Relaxed surfaces of Ge3Se7Na7 (P-1)

Miller indices refer to the conventional cell with roughly a = 7.8 Å, b = 15.3 Å, c = 7.7 Å, alpha = 77.2°, beta = 73.6°, gamma = 73.9°. A slab's termination, or an adsorbate's site, needn't be the most stable one. Unless it was free, the lattice is the bulk crystal's, which may come from another functional.

A (001) slab (12 Ge, 28 Na and 28 Se atoms), relaxed in r2SCAN+rVV10:
68
Lattice="7.7392 0 0 -3.3449 14.8093 0 0 0 28.9375" pbc="T T F"
Na 1.734 3.791 7.366
Se 0.896 6.442 8.001
Na -1.453 14.271 7.983
Se 3.714 1.69 8.124
Se 4.842 6.368 8.084
Na 5.54 3.709 8.849
Na 0.885 9.228 8.925
Na 4.908 9.24 9.007
Se 0.08 1.946 9.104
Se 0.778 12.239 9.099
Ge 2.851 6.379 9.293
Se 4.67 12.336 9.451
Na 2.477 14.579 9.66
Ge 2.292 2.09 9.99
Na -0.838 6.093 10.352
Ge -1.009 12.606 10.583
Se 2.902 8.239 10.773
Ge 2.705 4.445 10.863
Se -0.938 8.842 11.078
Na 2.753 11.093 11.21
Ge 2.499 0.126 11.537
Se 4.862 4.466 11.848
Na 6.886 2.415 12.118
Ge -0.878 10.83 12.291
Se 0.968 4.824 12.42
Se 4.672 0.307 12.519
Na 1.115 7.895 12.978
Na 4.829 8.011 13.005
Se 0.951 0.485 13.3
Na 2.903 2.663 13.453
Se 1.109 10.959 13.595
Na 3.266 13.262 13.611
Se 5.022 10.967 13.755
Na -0.716 13.19 14.317
Na 4.968 4.996 14.621
Se -0.77 7.22 15.182
Na 0.987 4.925 15.327
Se 3.143 7.227 15.342
Na 4.694 0.714 15.484
Se 6.646 2.892 15.638
Na -0.577 10.176 15.933
Na 3.137 10.292 15.959
Se 2.925 3.07 16.418
Se 3.284 13.363 16.518
Ge 5.13 7.356 16.647
Na 0.711 0.962 16.82
Se -0.609 13.72 17.09
Ge 5.098 3.251 17.401
Na 1.499 7.093 17.728
Se 5.19 9.344 17.859
Ge 1.548 13.742 18.074
Se 1.35 9.948 18.165
Ge 5.262 5.581 18.354
Na -2.649 12.093 18.585
Ge 5.305 1.287 18.947
Na 1.775 3.607 19.277
Se -0.417 5.85 19.487
Ge 1.401 11.808 19.644
Se -0.222 1.431 19.833
Se 3.475 5.948 19.838
Na -0.656 8.946 19.931
Na 3.367 8.958 20.012
Na -1.288 14.477 20.088
Se 3.883 1.687 20.813
Se 3.356 11.744 20.937
Se -0.59 11.819 20.853
Na 5.706 3.916 20.954
Na 2.518 14.395 21.572

A (011) slab (12 Ge, 28 Na and 28 Se atoms), relaxed in r2SCAN+rVV10 with the first 28 atoms held:
68
Lattice="7.7392 0 0 1.8619 15.5325 0 0 0 28.2762" pbc="T T F"
Ge 2.597 2.757 11.795
Na 8.538 9.357 11.782
Se 6.609 11.502 11.797
Ge 2.67 0.349 12.335
Na 4.574 9.001 12.303
Na 8.689 13.626 12.35
Na 4.712 5.558 12.472
Se 2.836 11.331 12.519
Na 0.708 5.611 12.615
Na 6.679 2.001 12.659
Se 6.63 15.531 13.336
Na 4.74 13.131 13.75
Se 2.745 15.512 13.83
Se 2.809 3.824 13.859
Se 6.65 4.251 14.417
Se 8.576 8.095 14.446
Na 6.581 10.476 14.526
Se 4.691 8.077 14.941
Na 2.78 6.073 15.617
Na 1.012 2.464 15.662
Na 4.747 2.516 15.804
Se 8.485 12.276 15.758
Ge 6.789 7.725 15.941
Na 2.632 9.981 15.926
Na 6.747 14.606 15.973
Ge 6.862 5.318 16.482
Se 4.712 12.105 16.48
Na 2.782 14.25 16.494
Se 5.722 10.812 7.332
Na 3.554 12.813 7.38
Se 4.543 6.509 7.567
Na 7.443 8.661 8.113
Se 1.933 10.49 8.158
Se 5.483 14.781 8.507
Na 1.603 1.25 8.756
Ge 4.126 10.196 8.911
Na 7.569 12.332 9.03
Na 2.739 5.027 9.208
Na 6.331 5.037 9.214
Ge 4.436 7.795 9.504
Se 1.906 14.522 9.617
Na 5.452 0.526 10.142
Ge 4.156 14.222 10.402
Se 0.671 3.331 10.519
Se 4.583 3.19 10.564
Se 6.509 7.432 10.704
Ge 4.416 11.767 10.84
Se 2.707 7.19 11.039
Se 6.752 0.885 17.238
Ge 6.905 11.84 17.436
Se 2.95 0.642 17.572
Se 4.876 4.885 17.712
Se 1.049 4.744 17.757
Ge 7.165 9.385 17.874
Na 4.007 7.548 18.134
Se 1.676 9.085 18.659
Ge 5.023 0.28 18.772
Na 3.128 3.038 19.062
Na 6.72 3.048 19.068
Na 3.752 11.275 19.246
Ge 7.195 13.411 19.365
Na 7.856 6.824 19.52
Se 5.838 8.826 19.77
Se 1.649 13.117 20.118
Na 3.878 14.946 20.163
Se 4.916 1.565 20.709
Na 7.767 10.794 20.896
Se 5.599 12.795 20.944

A (111) slab (12 Ge, 28 Na and 28 Se atoms), relaxed in r2SCAN+rVV10 with the first 22 atoms held:
68
Lattice="9.0771 0 0 -3.7553 14.7106 0 0 0 27.3729" pbc="T T F"
Na 1.042 5.637 11.68
Se 3.837 6.289 11.982
Na -1.608 10.665 12.027
Na 8.398 2.292 12.447
Na 3.825 12.772 12.417
Na 2.255 0.297 12.585
Na 6.474 7.407 12.572
Se 0.238 8.395 12.681
Na 3.079 8.935 12.743
Se 0.634 12.752 13.152
Se 4.317 2.324 13.655
Se 5.246 10.508 13.718
Se 8.929 0.079 14.221
Na 6.484 3.896 14.63
Se 0.248 4.436 14.692
Na 3.089 5.424 14.8
Na -1.77 12.534 14.788
Na 1.165 10.539 14.926
Na 5.738 0.059 14.956
Na 2.094 2.166 15.346
Se 5.726 6.542 15.391
Na -0.556 7.195 15.693
Se 0.813 11.19 7.38
Se 4.516 0.875 7.878
Na 2.641 13.243 8.138
Na -1.877 11.157 8.31
Se 4.973 5.172 8.407
Na 2.302 4.516 8.658
Na 6.565 2.733 8.792
Na 1.851 0.606 8.877
Na -1.616 6.354 8.888
Se 1.08 7.07 8.986
Na 3.881 7.878 9.396
Ge 1.215 10.87 9.637
Se 6.798 8.869 9.909
Ge 4.974 0.463 10.154
Se 3.473 10.691 10.232
Ge 0.074 8.753 10.317
Se 7.343 0.363 10.359
Se -2.085 13.053 10.483
Ge 5.034 4.706 10.742
Se 1.723 2.729 10.786
Ge 0.287 12.92 10.794
Ge 4.054 2.502 11.329
Se 7.302 4.677 11.357
Se 2.261 8.154 16.016
Ge 5.509 10.33 16.044
Ge 4.529 8.125 16.631
Se -1.237 10.102 16.587
Ge -3.556 14.621 16.579
Se -1.184 14.489 16.89
Se 2.219 12.468 17.014
Se 6.089 2.14 17.141
Ge 0.412 4.079 17.056
Ge 4.589 12.368 17.219
Se 2.765 3.963 17.463
Ge 8.348 1.961 17.736
Na 5.682 4.953 17.977
Se -0.594 5.761 18.386
Na 2.102 6.477 18.485
Na -1.365 12.225 18.496
Na 2.998 10.098 18.581
Na -1.816 8.315 18.715
Se 4.59 7.659 18.966
Na 2.362 1.674 19.063
Na 3.167 14.298 19.235
Se 5.047 11.956 19.495
Se -0.327 1.641 19.993
